Relaxed surfaces of CaAuGa (Pnma)

Miller indices refer to the conventional cell with roughly a = 7.3 Å, b = 4.5 Å, c = 7.8 Å. A slab's termination, or an adsorbate's site, needn't be the most stable one. Unless it was free, the lattice is the bulk crystal's, which may come from another functional.

A (101) slab (8 Au, 8 Ca and 8 Ga atoms), relaxed in r2SCAN:
24
Lattice="4.5472 0 0 0 10.5864 0 0 0 23.5422" pbc="T T F"
Ca 3.41 9.722 7.524
Ca 1.137 4.476 7.555
Ga 3.41 2.335 7.844
Au 1.137 7.599 7.848
Ga 3.41 6.676 8.434
Au 1.137 1.269 8.466
Au 3.41 4.365 9.668
Ga 1.137 9.516 9.674
Ga 1.137 3.249 10.475
Ca 3.41 1.08 10.719
Au 3.41 8.626 10.733
Ca 1.137 6.453 10.781
Au 1.137 1.96 12.809
Ca 3.41 4.134 12.761
Ca 1.137 9.507 12.824
Ga 3.41 7.338 13.067
Ga 3.41 1.071 13.869
Au 1.137 6.221 13.874
Ga 1.137 3.911 15.108
Au 3.41 9.318 15.077
Au 3.41 2.988 15.695
Ga 1.137 8.252 15.698
Ca 1.137 0.864 16.018
Ca 3.41 6.11 15.987

A (100) slab (8 Au, 8 Ca and 8 Ga atoms), relaxed in r2SCAN with the first 9 atoms held:
24
Lattice="4.5472 0 0 0 7.6894 0 0 0 28.3051" pbc="T T F"
Au 3.41 6.973 11.33
Au 1.137 3.128 11.975
Ga 3.41 4.456 12.157
Ca 3.41 1.54 13.424
Ca 1.137 6.149 13.519
Ga 1.137 3.233 14.786
Au 3.41 4.561 14.968
Au 1.137 0.717 15.613
Ga 3.41 7.078 15.795
Ga 1.137 3.092 7.647
Au 3.41 4.495 7.963
Ga 3.41 7.104 8.257
Au 1.137 0.633 8.44
Ca 3.41 2.208 9.82
Ca 1.137 5.433 9.85
Ga 1.137 0.601 11.195
Ca 3.41 2.274 17.032
Ca 1.137 5.458 17.101
Ga 1.137 0.66 18.569
Au 3.41 7.047 18.722
Au 1.137 3.213 19.21
Ga 3.41 4.502 19.239
Ca 3.41 1.767 20.577
Ca 1.137 5.952 20.631

A (210) slab (16 Au, 16 Ca and 16 Ga atoms), relaxed in r2SCAN:
48
Lattice="7.6894 0 0 0 11.6469 0 0 0 25.4667" pbc="T T F"
Ca 2.225 3.179 7.802
Ca 1.62 9.003 7.802
Au 0.867 0.434 7.921
Au 2.977 6.257 7.921
Ga 0.511 5.763 8.158
Ga 3.334 11.586 8.158
Ga 6.975 2.259 8.854
Ga 4.559 8.083 8.854
Ca 5.432 4.977 9.116
Ca 6.102 10.801 9.116
Au 4.508 1.87 9.394
Au 7.026 7.693 9.394
Au 0.645 3.987 10.329
Au 3.199 9.81 10.329
Ca 1.58 0.92 10.742
Ca 2.264 6.743 10.742
Ga 3.198 3.583 10.869
Ga 0.647 9.407 10.869
Ga 4.475 0.063 11.602
Ga 7.059 5.886 11.602
Ca 6.072 2.725 12.023
Ca 5.463 8.549 12.023
Au 4.519 5.415 12.221
Au 7.015 11.238 12.221
Au 3.171 1.687 13.246
Au 0.674 7.51 13.246
Ca 1.618 4.376 13.444
Ca 2.227 10.2 13.444
Ga 0.631 1.215 13.865
Ga 3.214 7.038 13.865
Ga 4.491 3.518 14.598
Ga 7.043 9.341 14.598
Ca 5.425 0.358 14.725
Ca 6.109 6.181 14.725
Au 7.044 3.115 15.138
Au 4.49 8.938 15.138
Au 3.181 5.232 16.073
Au 0.663 11.055 16.073
Ca 2.258 2.124 16.351
Ca 1.587 7.947 16.351
Ga 0.714 4.842 16.613
Ga 3.131 10.665 16.613
Ga 7.178 1.338 17.309
Ga 4.356 7.162 17.309
Au 4.712 0.844 17.545
Au 6.822 6.667 17.545
Ca 5.464 3.922 17.665
Ca 6.07 9.745 17.665

A (201) slab (16 Au, 16 Ca and 16 Ga atoms), relaxed in r2SCAN:
48
Lattice="4.5472 0 0 0 17.0133 0 0 0 28.204" pbc="T T F"
Au 1.137 15.464 7.867
Ga 3.41 14.346 8.037
Ca 3.41 0.512 8.248
Ca 3.41 8.689 8.454
Au 3.41 11.857 8.749
Ga 1.137 10.607 9.005
Ga 3.41 3.428 9.499
Au 1.137 2.234 9.785
Ca 1.137 5.489 9.894
Ca 1.137 13.493 10.2
Ga 1.137 16.668 10.231
Au 1.137 8.465 10.566
Au 3.41 15.542 10.973
Ga 3.41 7.376 11.371
Ca 3.41 10.592 11.428
Ca 3.41 1.373 11.886
Au 3.41 4.77 11.882
Ga 1.137 3.47 12.316
Ga 3.41 13.549 12.679
Au 1.137 12.244 13.017
Ga 1.137 9.588 13.241
Ca 1.137 15.663 13.233
Ca 1.137 6.433 13.425
Au 3.41 8.474 14.006
Au 1.137 1.589 14.198
Ca 3.41 3.63 14.779
Ga 3.41 0.475 14.963
Ca 3.41 11.413 14.971
Au 3.41 14.832 15.187
Ga 1.137 13.527 15.525
Ga 3.41 6.592 15.888
Au 1.137 5.292 16.322
Ca 1.137 8.689 16.318
Ga 1.137 2.686 16.833
Ca 1.137 16.484 16.776
Au 1.137 11.534 17.231
Au 3.41 1.598 17.638
Ga 3.41 10.408 17.973
Ca 3.41 13.583 18.004
Ca 3.41 4.573 18.31
Au 3.41 7.829 18.419
Ga 1.137 6.634 18.705
Ga 3.41 16.469 19.199
Au 1.137 15.219 19.455
Ca 1.137 1.374 19.75
Ca 1.137 9.55 19.956
Ga 1.137 12.73 20.167
Au 3.41 11.612 20.337
